Relaxed structures: P63/mmc Zr(0001) on Pm-3m YAg(100)

16 cells of Zr(0001) on 11 of YAg(100), with [5-720] along [013]; the film is strained by +1.0% and −2.2% in the plane and +0.3% along its normal. The learned potential PET-MAD placed the film on the substrate, for up to three pairs of terminations. DFT then relaxed up to 6 Å on each side of the interface, with the rest of the substrate held and the rest of the film rigid, and the same atoms of each slab alone.

The interface (Ag44Y44Zr80), relaxed in r2SCAN+rVV10:
168
Lattice="3.61 10.83 0 -10.83 7.22 0 0 0 38.4" pbc="T T F"
Y -3.606 3.613 6.811
Y 0.004 3.613 6.811
Y -10.826 7.223 6.811
Y -7.216 7.223 6.811
Y -3.606 7.223 6.811
Y 0.004 7.223 6.811
Y -7.216 10.833 6.811
Y -3.606 10.833 6.811
Y 0.004 10.833 6.811
Y -7.216 14.443 6.811
Y -3.606 14.443 6.811
Ag -1.803 1.808 8.463
Ag -5.413 5.418 8.463
Ag -1.803 5.418 8.463
Ag 1.807 5.418 8.463
Ag -9.023 9.028 8.463
Ag -5.413 9.028 8.463
Ag -1.803 9.028 8.463
Ag 1.807 9.028 8.463
Ag -5.413 12.638 8.463
Ag -1.803 12.638 8.463
Ag -5.413 16.248 8.463
Y 0 0 10.334
Y -3.61 3.61 10.334
Y 0 3.61 10.334
Y -7.22 7.22 10.334
Y -3.61 7.22 10.334
Y 0 7.22 10.334
Y -7.22 10.83 10.334
Y -3.61 10.83 10.334
Y 0 10.83 10.334
Y -7.22 14.44 10.334
Y -3.61 14.44 10.334
Ag -1.805 1.805 12.131
Ag -5.415 5.415 12.131
Ag -1.805 5.415 12.131
Ag 1.805 5.415 12.131
Ag -9.025 9.025 12.131
Ag -5.415 9.025 12.131
Ag -1.805 9.025 12.131
Ag 1.805 9.025 12.131
Ag -5.415 12.635 12.131
Ag -1.805 12.635 12.131
Ag -5.415 16.245 12.131
Y 0 0 13.936
Y -3.61 3.61 13.936
Y 0 3.61 13.936
Y -7.22 7.22 13.936
Y -3.61 7.22 13.936
Y 0 7.22 13.936
Y -7.22 10.83 13.936
Y -3.61 10.83 13.936
Y 0 10.83 13.936
Y -7.22 14.44 13.936
Y -3.61 14.44 13.936
Ag 1.785 5.401 15.702
Ag -8.997 9.021 15.692
Ag 1.728 9.066 15.7
Ag -5.349 16.179 15.722
Ag -1.877 1.878 15.778
Ag -1.838 5.442 15.822
Ag -5.378 8.973 15.835
Ag -5.377 12.571 15.793
Ag -5.392 5.32 15.912
Ag -1.843 9.11 15.894
Ag -1.814 12.655 15.941
Y 0.002 0.009 17.29
Y -7.267 14.406 17.331
Y 0.046 3.691 17.447
Y 0.06 7.348 17.545
Y -7.284 10.692 17.499
Y -7.301 7.096 17.555
Y -3.58 7.198 17.668
Y -3.728 10.83 17.739
Y 0.073 10.898 17.681
Y -3.72 14.382 17.719
Y -3.505 3.609 17.791
Ag -9.227 8.937 19.044
Ag 2.104 9.053 19.04
Ag -8.936 12.653 19.038
Ag -5.783 16.245 19.037
Ag -1.39 1.79 19.067
Ag -5.47 5.32 19.108
Ag -1.494 5.579 19.113
Ag -5.603 8.792 19.081
Ag -1.751 9.172 19.113
Ag -5.858 12.611 19.07
Ag -1.82 12.642 19.143
Zr -7.315 14.691 21.23
Zr -7.135 17.938 21.221
Zr 0.277 3.102 21.279
Zr -7.53 11.514 21.324
Zr -7.911 5.298 21.381
Zr 0.499 6.219 21.392
Zr -7.719 8.403 21.374
Zr 0.662 9.319 21.408
Zr -4.776 9.9 21.436
Zr 0.845 12.432 21.439
Zr -4.503 13.009 21.417
Zr -2.499 4.703 21.486
Zr -5.055 6.734 21.466
Zr -2.197 7.853 21.486
Zr -1.933 11.074 21.497
Zr -1.702 14.335 21.48
Zr -0.783 1.494 23.79
Zr -8.952 6.913 23.828
Zr 2.611 9.157 23.765
Zr -8.726 10.072 23.82
Zr -8.445 13.231 23.806
Zr -5.55 14.604 23.842
Zr -0.57 4.646 23.876
Zr -6.245 5.125 23.915
Zr -0.35 7.796 23.939
Zr -6.008 8.308 23.905
Zr -3.079 9.56 23.943
Zr -5.767 11.457 23.882
Zr -2.847 12.754 23.935
Zr -3.524 3.234 23.979
Zr -3.303 6.391 23.962
Zr -0.118 10.923 23.969
Zr 0.32 3.009 26.485
Zr -2.388 4.814 26.485
Zr 0.546 6.168 26.485
Zr -5.095 6.619 26.485
Zr -2.162 7.973 26.485
Zr -7.803 8.424 26.485
Zr 0.771 9.326 26.485
Zr -4.869 9.778 26.485
Zr -1.936 11.131 26.485
Zr -7.577 11.583 26.485
Zr 0.997 12.485 26.485
Zr -4.644 12.936 26.485
Zr -1.711 14.29 26.485
Zr -7.351 14.741 26.485
Zr -4.418 16.095 26.485
Zr -7.126 17.9 26.485
Zr -0.8 1.488 29.097
Zr -3.508 3.293 29.097
Zr -0.575 4.647 29.097
Zr -6.215 5.098 29.097
Zr -3.282 6.452 29.097
Zr -8.923 6.903 29.097
Zr -0.349 7.806 29.097
Zr -5.99 8.257 29.097
Zr 2.584 9.16 29.097
Zr -3.057 9.611 29.097
Zr -8.697 10.062 29.097
Zr -0.124 10.965 29.097
Zr -5.764 11.416 29.097
Zr -2.831 12.77 29.097
Zr -8.472 13.221 29.097
Zr -5.539 14.575 29.097
Zr 0.296 3.005 31.529
Zr -2.412 4.81 31.529
Zr 0.522 6.164 31.529
Zr -5.119 6.615 31.529
Zr -2.186 7.969 31.529
Zr -7.827 8.42 31.529
Zr 0.747 9.323 31.529
Zr -4.893 9.774 31.529
Zr -1.96 11.128 31.529
Zr -7.601 11.579 31.529
Zr 0.973 12.482 31.529
Zr -4.668 12.933 31.529
Zr -1.735 14.287 31.529
Zr -7.375 14.738 31.529
Zr -4.442 16.092 31.529
Zr -7.15 17.897 31.529

The strained slab of P63/mmc Zr(0001) alone (Zr80), relaxed in r2SCAN+rVV10:
80
Lattice="3.61 10.83 0 -10.83 7.22 0 0 0 24" pbc="T T F"
Zr 0.297 2.991 6.953
Zr -2.411 4.796 6.953
Zr 0.522 6.149 6.953
Zr -5.118 6.601 6.953
Zr -2.185 7.954 6.953
Zr -7.826 8.406 6.953
Zr 0.748 9.308 6.953
Zr -4.893 9.759 6.953
Zr -1.96 11.113 6.953
Zr -7.6 11.565 6.953
Zr 0.974 12.467 6.953
Zr -4.667 12.918 6.953
Zr -1.734 14.272 6.953
Zr -7.375 14.723 6.953
Zr -4.441 16.077 6.953
Zr -7.149 17.882 6.953
Zr -0.827 1.47 9.361
Zr -3.534 3.275 9.361
Zr -0.601 4.628 9.361
Zr -6.241 5.08 9.361
Zr -3.308 6.433 9.361
Zr -8.949 6.885 9.361
Zr -0.375 7.787 9.361
Zr -6.016 8.238 9.361
Zr 2.558 9.141 9.361
Zr -3.083 9.592 9.361
Zr -8.723 10.043 9.361
Zr -0.15 10.946 9.361
Zr -5.79 11.397 9.361
Zr -2.857 12.751 9.361
Zr -8.498 13.202 9.361
Zr -5.565 14.556 9.361
Zr 0.307 2.994 11.997
Zr -2.4 4.799 11.997
Zr 0.533 6.153 11.997
Zr -5.108 6.604 11.997
Zr -2.175 7.958 11.997
Zr -7.815 8.409 11.997
Zr 0.758 9.312 11.997
Zr -4.882 9.763 11.997
Zr -1.949 11.117 11.997
Zr -7.59 11.568 11.997
Zr 0.984 12.471 11.997
Zr -4.657 12.922 11.997
Zr -1.723 14.276 11.997
Zr -7.364 14.727 11.997
Zr -4.431 16.081 11.997
Zr -7.138 17.886 11.997
Zr -0.813 1.474 14.609
Zr -3.521 3.279 14.609
Zr -0.588 4.633 14.609
Zr -6.228 5.084 14.609
Zr -3.295 6.438 14.609
Zr -8.936 6.889 14.609
Zr -0.362 7.791 14.609
Zr -6.003 8.243 14.609
Zr 2.571 9.145 14.609
Zr -3.07 9.596 14.609
Zr -8.71 10.048 14.609
Zr -0.136 10.95 14.609
Zr -5.777 11.401 14.609
Zr -2.844 12.755 14.609
Zr -8.485 13.206 14.609
Zr -5.551 14.56 14.609
Zr 0.283 2.991 17.042
Zr -2.424 4.796 17.042
Zr 0.509 6.149 17.042
Zr -5.132 6.601 17.042
Zr -2.199 7.955 17.042
Zr -7.839 8.406 17.042
Zr 0.734 9.308 17.042
Zr -4.906 9.759 17.042
Zr -1.973 11.113 17.042
Zr -7.614 11.565 17.042
Zr 0.96 12.467 17.042
Zr -4.681 12.918 17.042
Zr -1.747 14.272 17.042
Zr -7.388 14.723 17.042
Zr -4.455 16.077 17.042
Zr -7.162 17.882 17.042

The interface (Ag44Y44Zr80), relaxed in r2SCAN+rVV10:
168
Lattice="3.61 10.83 0 -10.83 7.22 0 0 0 40.32" pbc="T T F"
Ag -1.803 1.807 7.422
Ag -5.413 5.417 7.422
Ag -1.803 5.417 7.422
Ag 1.807 5.417 7.422
Ag -9.023 9.027 7.422
Ag -5.413 9.027 7.422
Ag -1.803 9.027 7.422
Ag 1.807 9.027 7.422
Ag -5.413 12.637 7.422
Ag -1.803 12.637 7.422
Ag -5.413 16.247 7.422
Y -3.61 3.607 9.133
Y 0 3.607 9.133
Y -7.22 7.217 9.133
Y -3.61 7.218 9.133
Y 0 7.218 9.133
Y -7.22 10.828 9.133
Y -3.61 10.828 9.133
Y 0 10.828 9.133
Y 3.61 10.827 9.133
Y -7.22 14.438 9.133
Y -3.61 14.437 9.133
Ag -1.802 1.808 10.957
Ag -5.412 5.418 10.957
Ag -1.802 5.418 10.957
Ag -9.022 9.028 10.957
Ag -5.412 9.028 10.957
Ag -1.802 9.028 10.957
Ag 1.808 9.028 10.957
Ag -9.022 12.638 10.957
Ag -5.412 12.638 10.957
Ag -1.802 12.638 10.957
Ag -5.412 16.248 10.957
Y 0 0 12.74
Y -3.61 3.61 12.74
Y 0 3.61 12.74
Y -7.22 7.22 12.74
Y -3.61 7.22 12.74
Y 0 7.22 12.74
Y -7.22 10.83 12.74
Y -3.61 10.83 12.74
Y 0 10.83 12.74
Y -7.22 14.44 12.74
Y -3.61 14.44 12.74
Ag -1.805 1.805 14.545
Ag -5.415 5.415 14.545
Ag -1.805 5.415 14.545
Ag 1.805 5.415 14.545
Ag -9.025 9.025 14.545
Ag -5.415 9.025 14.545
Ag -1.805 9.025 14.545
Ag 1.805 9.025 14.545
Ag -5.415 12.635 14.545
Ag -1.805 12.635 14.545
Ag -5.415 16.245 14.545
Y -3.6 3.605 16.347
Y -7.238 7.231 16.336
Y -3.592 7.208 16.339
Y 0.015 7.218 16.346
Y -7.236 10.837 16.346
Y -3.591 10.819 16.331
Y 0.012 10.829 16.35
Y -3.614 14.447 16.331
Y 0.008 3.609 16.356
Y 3.606 10.83 16.355
Y -7.229 14.444 16.353
Ag -5.439 5.405 18.041
Ag -5.402 9.006 18.011
Ag -5.372 12.629 18.033
Ag -1.8 1.818 18.108
Ag -1.748 5.436 18.113
Ag -1.756 9.014 18.111
Ag 1.763 9.027 18.14
Ag -1.818 12.633 18.085
Ag -5.398 16.251 18.128
Ag 1.746 5.429 18.19
Ag -9.055 9.021 18.19
Y -3.618 3.708 19.911
Y -7.231 7.2 19.908
Y -3.617 7.217 19.9
Y -3.618 10.749 19.889
Y -7.209 10.811 19.876
Y -7.192 14.393 19.905
Y -3.625 14.375 19.929
Y 0.033 3.614 20.006
Y 0.01 7.283 20.026
Y -0.028 10.952 19.965
Y -7.204 18.012 19.96
Zr -8.869 5.978 22.547
Zr -8.679 9.164 22.461
Zr -8.484 12.37 22.509
Zr -6.025 4.411 22.731
Zr -3.078 5.572 22.747
Zr 2.608 8.316 22.728
Zr -2.828 8.835 22.687
Zr -2.612 12.064 22.659
Zr -5.491 13.688 22.723
Zr -3.378 2.389 22.822
Zr -5.868 7.499 22.783
Zr -5.68 10.583 22.764
Zr -0.734 0.611 22.922
Zr -0.051 10.077 22.936
Zr -0.49 3.75 22.993
Zr -0.285 6.912 23.001
Zr -7.027 5.902 25.221
Zr -4.066 7.263 25.204
Zr -9.652 7.696 25.211
Zr -6.8 9.073 25.239
Zr -3.837 10.429 25.188
Zr -9.429 10.822 25.226
Zr -6.573 12.231 25.223
Zr -3.612 13.579 25.197
Zr -6.321 15.402 25.215
Zr -4.323 4.102 25.259
Zr 1.604 6.736 25.25
Zr -1.197 8.588 25.348
Zr 1.775 9.881 25.315
Zr -0.969 11.765 25.297
Zr -1.643 2.228 25.35
Zr -1.418 5.403 25.371
Zr -0.71 0.638 27.856
Zr -3.418 2.442 27.856
Zr -0.485 3.796 27.856
Zr -6.125 4.248 27.856
Zr -3.192 5.601 27.856
Zr -8.833 6.053 27.856
Zr -0.259 6.955 27.856
Zr -5.9 7.406 27.856
Zr 2.674 8.309 27.856
Zr -2.967 8.76 27.856
Zr -8.607 9.211 27.856
Zr -0.033 10.114 27.856
Zr -5.674 10.565 27.856
Zr -2.741 11.919 27.856
Zr -8.382 12.37 27.856
Zr -5.449 13.724 27.856
Zr -1.605 2.276 30.469
Zr -4.313 4.081 30.469
Zr -1.38 5.434 30.469
Zr -7.02 5.886 30.469
Zr 1.553 6.788 30.469
Zr -4.087 7.239 30.469
Zr -9.728 7.691 30.469
Zr -1.154 8.593 30.469
Zr -6.795 9.044 30.469
Zr 1.779 9.947 30.469
Zr -3.861 10.398 30.469
Zr -9.502 10.849 30.469
Zr -0.928 11.752 30.469
Zr -6.569 12.203 30.469
Zr -3.636 13.557 30.469
Zr -6.343 15.362 30.469
Zr -0.734 0.634 32.901
Zr -3.442 2.439 32.901
Zr -0.509 3.793 32.901
Zr -6.149 4.244 32.901
Zr -3.216 5.598 32.901
Zr -8.857 6.049 32.901
Zr -0.283 6.951 32.901
Zr -5.924 7.403 32.901
Zr 2.65 8.305 32.901
Zr -2.991 8.756 32.901
Zr -8.631 9.208 32.901
Zr -0.057 10.11 32.901
Zr -5.698 10.561 32.901
Zr -2.765 11.915 32.901
Zr -8.406 12.366 32.901
Zr -5.472 13.72 32.901
